Relaxed structures: P63/mmc Mg(0001) on Fm-3m Be2C(111)

1 cell of Mg(0001) on 1 of Be2C(111), with [2-1-10] along [10-1]; the film is strained by −2.7% and −2.7% in the plane and +1.3% along its normal. The learned potential PET-MAD placed the film on the substrate, for up to three pairs of terminations. DFT then relaxed up to 6 Å on each side of the interface, with the rest of the substrate held and the rest of the film rigid, and the same atoms of each slab alone.

The interface (Be16C8Mg5), relaxed in r2SCAN+rVV10:
29
Lattice="3.0583 0 0 -1.5291 2.6486 0 0 0 44.8" pbc="T T F"
Be 1.53 0.885 6.919
C 0.001 1.766 7.392
Be 0.001 0.001 8.014
Be 0.001 1.767 9.269
C 0 0.001 9.905
Be 1.53 0.883 10.514
Be 0 0 11.756
C 1.529 0.883 12.38
Be 0 1.766 13.005
Be 1.529 0.883 14.253
C 0 1.766 14.877
Be 0 0 15.502
Be 0 1.766 16.75
C 0 0 17.374
Be 1.529 0.883 17.999
Be 0 0 19.247
C 1.529 0.883 19.871
Be 0 1.766 20.496
Be 1.529 0.883 21.744
C 0 1.766 22.365
Be 3.058 0 22.982
Be -0.001 1.766 24.265
C 3.057 0.001 24.874
Be 1.529 0.883 25.426
Mg 1.529 2.648 27.438
Mg 1.524 0.885 30.102
Mg 3.055 0.001 32.736
Mg 1.527 0.882 35.363
Mg 3.055 0.001 38.011

The strained slab of P63/mmc Mg(0001) alone (Mg5), relaxed in r2SCAN+rVV10:
5
Lattice="3.0583 0 0 -1.5291 2.6486 0 0 0 24" pbc="T T F"
Mg 1.53 2.642 6.724
Mg 1.531 0.876 9.374
Mg 1.53 2.641 12.001
Mg 1.531 0.874 14.627
Mg 1.53 2.641 17.276
